Relaxed structures: Pm-3m VTc(100) on Fm-3m TaN(100)

1 cell of VTc(100) on 1 of TaN(100), with [001] along [011]; the film is strained by +3.3% and +3.3% in the plane and −1.2% along its normal. The learned potential PET-MAD placed the film on the substrate, for up to three pairs of terminations. DFT then relaxed up to 6 Å on each side of the interface, with the rest of the substrate held and the rest of the film rigid, and the same atoms of each slab alone.

The interface (6 N, 6 Ta, 4 Tc and 4 V atoms), relaxed in r2SCAN+rVV10:
20
Lattice="3.1032 0 0 0 3.1032 0 0 0 38.4" pbc="T T F"
N 2.826 3.003 7.553
Ta 1.272 1.448 7.914
Ta 2.865 3.025 9.839
N 1.314 1.476 10.091
N 2.802 3.011 12.094
Ta 1.259 1.462 12.305
Ta 2.892 0.184 14.368
N 1.346 1.754 14.357
Ta 1.31 1.484 16.433
N 2.866 3.058 16.663
N 1.318 1.541 18.606
Ta 2.869 3.096 18.937
Tc 1.314 1.531 20.723
V 2.864 3.084 22.17
Tc 1.311 1.529 23.659
V 2.862 3.081 25.116
Tc 1.309 1.529 26.608
V 2.862 3.083 28.006
Tc 1.311 1.532 29.603
V 2.866 3.083 30.796

The strained slab of Pm-3m VTc(100) alone (4 Tc and 4 V atoms), relaxed in r2SCAN+rVV10:
8
Lattice="3.1032 0 0 0 3.1032 0 0 0 23.04" pbc="T T F"
Tc 1.294 1.497 6.549
V 2.842 3.049 7.8
Tc 1.292 1.496 9.364
V 2.843 3.047 10.77
Tc 1.292 1.495 12.306
V 2.845 3.049 13.704
Tc 1.294 1.498 15.301
V 2.849 3.049 16.495

The interface (6 N, 6 Ta, 4 Tc and 4 V atoms), relaxed in r2SCAN+rVV10:
20
Lattice="3.1032 0 0 0 3.1032 0 0 0 38.4" pbc="T T F"
N 2.826 3.003 7.574
Ta 1.272 1.448 7.935
Ta 2.865 3.025 9.861
N 1.314 1.476 10.112
N 2.802 3.011 12.115
Ta 1.259 1.462 12.326
Ta 0.118 3.012 14.28
N 1.649 1.463 14.55
Ta 1.474 1.488 16.642
N 3.064 3.035 16.585
N 1.641 1.468 18.745
Ta 0.09 3.019 18.89
V 1.646 1.469 20.705
Tc 0.096 3.021 22.059
V 1.641 1.471 23.606
Tc 0.09 3.023 25.013
V 1.637 1.472 26.548
Tc 0.09 3.028 27.964
V 1.637 1.476 29.567
Tc 0.095 3.035 30.786

The strained slab of Pm-3m VTc(100) alone (4 Tc and 4 V atoms), relaxed in r2SCAN+rVV10:
8
Lattice="3.1032 0 0 0 3.1032 0 0 0 23.04" pbc="T T F"
V 1.304 1.479 6.512
Tc 2.855 3.031 7.749
V 1.303 1.479 9.336
Tc 2.854 3.03 10.719
V 1.302 1.478 12.257
Tc 2.858 3.034 13.673
V 1.302 1.483 15.277
Tc 2.863 3.041 16.495
